Relaxed surfaces of YMgB4 (Cmmm)

Miller indices refer to the conventional cell with roughly a = 7.4 Å, b = 9.4 Å, c = 3.7 Å. A slab's termination, or an adsorbate's site, needn't be the most stable one. Unless it was free, the lattice is the bulk crystal's, which may come from another functional.

A (221) slab (40 B, 10 Mg and 10 Y atoms), relaxed in r2SCAN:
60
Lattice="6.0478 0 0 1.457 9.367 0 0 0 25.5322" pbc="T T F"
Mg 2.242 3.015 7.699
B 1.459 0.675 7.869
B 3.042 0.695 7.871
B 2.215 5.406 7.933
Y 3.738 7.562 8.021
B 5.267 5.166 8.158
Mg 6.721 7.133 8.205
B 3.703 4.776 8.436
Y 5.252 2.525 8.497
B 0.777 4.694 8.479
B 1.607 9.326 8.657
B 5.791 9.297 8.666
B 1.296 3.609 9.905
B 3.16 3.605 9.922
B 2.139 8.257 10.025
Mg 2.25 5.856 10.171
B 5.291 8.116 10.19
Y 2.267 1.097 10.321
B 3.687 7.702 10.737
Mg 5.221 0.622 10.789
Y 5.249 5.423 10.753
B 6.81 7.588 10.868
B 4.289 2.798 11.015
B 6.239 2.809 10.993
B 1.262 6.53 12.215
B 3.212 6.528 12.208
B 0.688 1.754 12.348
Mg 2.282 8.703 12.442
B 3.825 1.632 12.487
Y 2.259 3.957 12.526
B 2.223 1.213 13.046
Y 5.246 8.254 13.006
Mg 5.222 3.509 13.091
B 5.36 1.09 13.184
B 4.293 5.684 13.324
B 6.243 5.681 13.317
B 1.759 0.047 14.517
B 5.857 0.035 14.539
Mg 0.827 2.222 14.743
B 6.743 4.623 14.664
B 3.818 4.509 14.795
Y 2.256 6.788 14.78
Y 3.781 1.748 15.211
B 2.214 4.095 15.342
Mg 5.255 6.355 15.361
B 5.366 3.954 15.507
B 4.345 8.607 15.61
B 6.208 8.602 15.627
B 1.714 2.914 16.866
B 5.897 2.885 16.876
Y 0.796 0.32 17.035
B 3.802 7.435 17.096
B 6.728 7.517 17.053
Mg 6.831 5.078 17.327
B 2.238 7.045 17.374
Y 3.767 4.65 17.512
B 5.29 6.805 17.599
B 3.006 2.149 17.661
B 4.589 2.169 17.663
Mg 5.263 9.197 17.833

A (131) slab (40 B, 10 Mg and 10 Y atoms), relaxed in r2SCAN:
60
Lattice="7.0639 0 0 -2.0446 8.0418 0 0 0 25.5072" pbc="T T F"
Mg 5.677 2.674 7.635
B 4.786 0.359 7.825
B 3.585 1.34 7.858
B 0.347 4.27 7.947
Y 0.6 6.947 8.019
B 4.845 6.207 8.164
Y 3.089 4.247 8.423
B 5.806 4.89 8.409
Mg 0.076 0.522 8.493
B 3.344 6.953 8.507
B 0.861 2.795 8.586
B 2.162 1.614 8.679
B -0.323 2.508 9.913
B 5.41 3.653 9.916
B 2.354 6.38 9.968
Mg 0.502 4.819 10.135
B 1.788 0.435 10.198
Y 4.509 1.129 10.303
Y 5.063 6.407 10.75
B 0.68 7.089 10.725
B 0.137 1.105 10.907
Mg 1.937 2.68 10.865
B 4.075 3.761 11.002
B 2.778 4.971 10.958
B 1.596 4.68 12.231
B 0.276 5.878 12.21
B 6.286 0.501 12.291
Mg 2.427 6.964 12.34
B 3.677 2.578 12.473
Y -0.683 3.279 12.531
Y 1.931 0.491 12.976
B 4.634 1.192 13.034
B 2.025 3.269 13.216
Mg 3.84 4.847 13.167
B -1.074 5.934 13.298
B 4.67 7.131 13.277
B 4.236 0.008 14.505
B 3.489 6.84 14.549
Mg 6.374 1.089 14.643
B 1.111 2.664 14.6
B 5.586 4.723 14.783
Y 1.204 5.405 14.757
Y 3.802 2.641 15.204
B -0.541 3.335 15.31
Mg -1.3 6.992 15.372
B 3.913 5.432 15.54
B 2.901 0.117 15.592
B 1.571 1.261 15.594
B 6.149 2.156 16.828
B 0.386 0.975 16.921
Mg 1.172 3.248 17.014
B 2.923 4.858 17
B 0.461 6.921 17.098
Y 3.178 7.564 17.085
B 1.421 5.604 17.343
Y 5.667 4.865 17.489
B 4.726 2.43 17.649
B -1.144 7.541 17.56
B 3.526 3.411 17.682
Mg 2.634 1.095 17.872

A (111) slab (32 B, 8 Mg and 8 Y atoms), relaxed in r2SCAN with the first 16 atoms held:
48
Lattice="6.0478 0 0 1.457 6.912 0 0 0 27.3663" pbc="T T F"
B 4.296 4.793 12.049
B 6.242 4.798 12.046
Mg 0.824 1.033 12.238
Y 3.79 0.428 12.614
B 6.739 3.35 12.946
B 3.822 3.19 13.045
B 2.226 2.592 13.418
B 5.356 2.432 13.517
Y 2.257 5.354 13.849
Mg 5.224 4.749 14.225
B 1.752 0.989 14.414
B 5.854 0.984 14.417
B 4.296 6.72 15.148
B 6.242 6.725 15.145
Mg 0.824 2.96 15.338
Y 3.79 2.355 15.714
Y 2.275 1.613 7.764
Mg 5.221 0.973 7.851
B 1.45 3.839 8.418
B 3.055 3.863 8.423
B 4.316 2.864 8.899
B 6.2 2.892 8.892
Mg 2.257 5.99 9.064
Y 5.256 5.361 9.54
B 0.681 1.398 9.781
B 3.834 1.201 9.895
B 2.227 0.614 10.241
B 5.35 0.491 10.373
Y 2.257 3.422 10.854
Mg 5.218 2.803 11.111
B 1.268 5.974 11.304
B 3.205 5.975 11.294
B 6.748 5.266 16.072
B 3.811 5.116 16.171
B 2.216 4.519 16.559
B 5.356 4.358 16.687
Y 0.794 0.404 16.917
Mg 5.228 6.636 17.249
B 1.761 2.946 17.595
B 5.858 2.914 17.625
B 2.906 1.783 18.234
B 4.695 1.763 18.211
Mg 6.901 4.847 18.584
Y 3.744 4.294 18.721
B 2.266 0.305 19.189
B 5.401 0.418 19.262
B 3.809 0.757 19.383
B 2.238 6.652 19.452

A (201) slab (32 B, 8 Mg and 8 Y atoms), relaxed in r2SCAN:
48
Lattice="7.0639 0 0 0.6385 7.0349 0 0 0 25.7293" pbc="T T F"
Mg 6.854 6.26 7.778
B 1.859 1.698 8.229
B 5.287 4.829 8.501
B 2.924 0.642 8.83
B 0.903 2.854 8.83
Y 5.111 2.203 8.987
B 6.963 4.24 9.032
Y 2.656 4.891 8.987
B 4.852 6.551 9.032
B 2.494 2.278 9.739
Mg 0.647 0.591 9.83
B 7.373 5.536 10.193
B 6.18 6.842 10.193
Mg 5.122 4.678 10.7
B 3.398 3.104 10.909
B 5.963 1.092 11.371
B 1.627 5.84 11.371
Y 3.246 0.4 11.589
Y 0.692 3.197 11.589
B 5.047 2.521 11.715
B 2.967 4.798 11.715
B 0.572 0.522 12.2
Mg 6.54 5.973 12.473
B 5.466 3.802 12.865
B 4.281 5.1 12.865
Mg 3.207 2.929 13.256
B 1.473 1.345 13.529
B 6.78 4.104 14.015
B 4.7 6.381 14.015
Y 5.862 1.468 14.141
Y 1.992 5.705 14.141
B 3.146 0.775 14.358
B 1.057 3.063 14.358
B 6.349 5.799 14.82
Mg 4.625 4.225 15.029
B 3.567 2.06 15.536
B 2.374 3.366 15.536
Mg 1.397 1.276 15.9
B 7.253 6.624 15.99
B 4.895 2.352 16.697
Y 7.091 4.012 16.743
B 2.784 4.662 16.697
Y 4.636 6.699 16.743
B 6.185 1.226 16.899
B 1.78 6.048 16.899
B 4.46 4.074 17.229
B 0.186 0.169 17.501
Mg 2.893 2.643 17.951
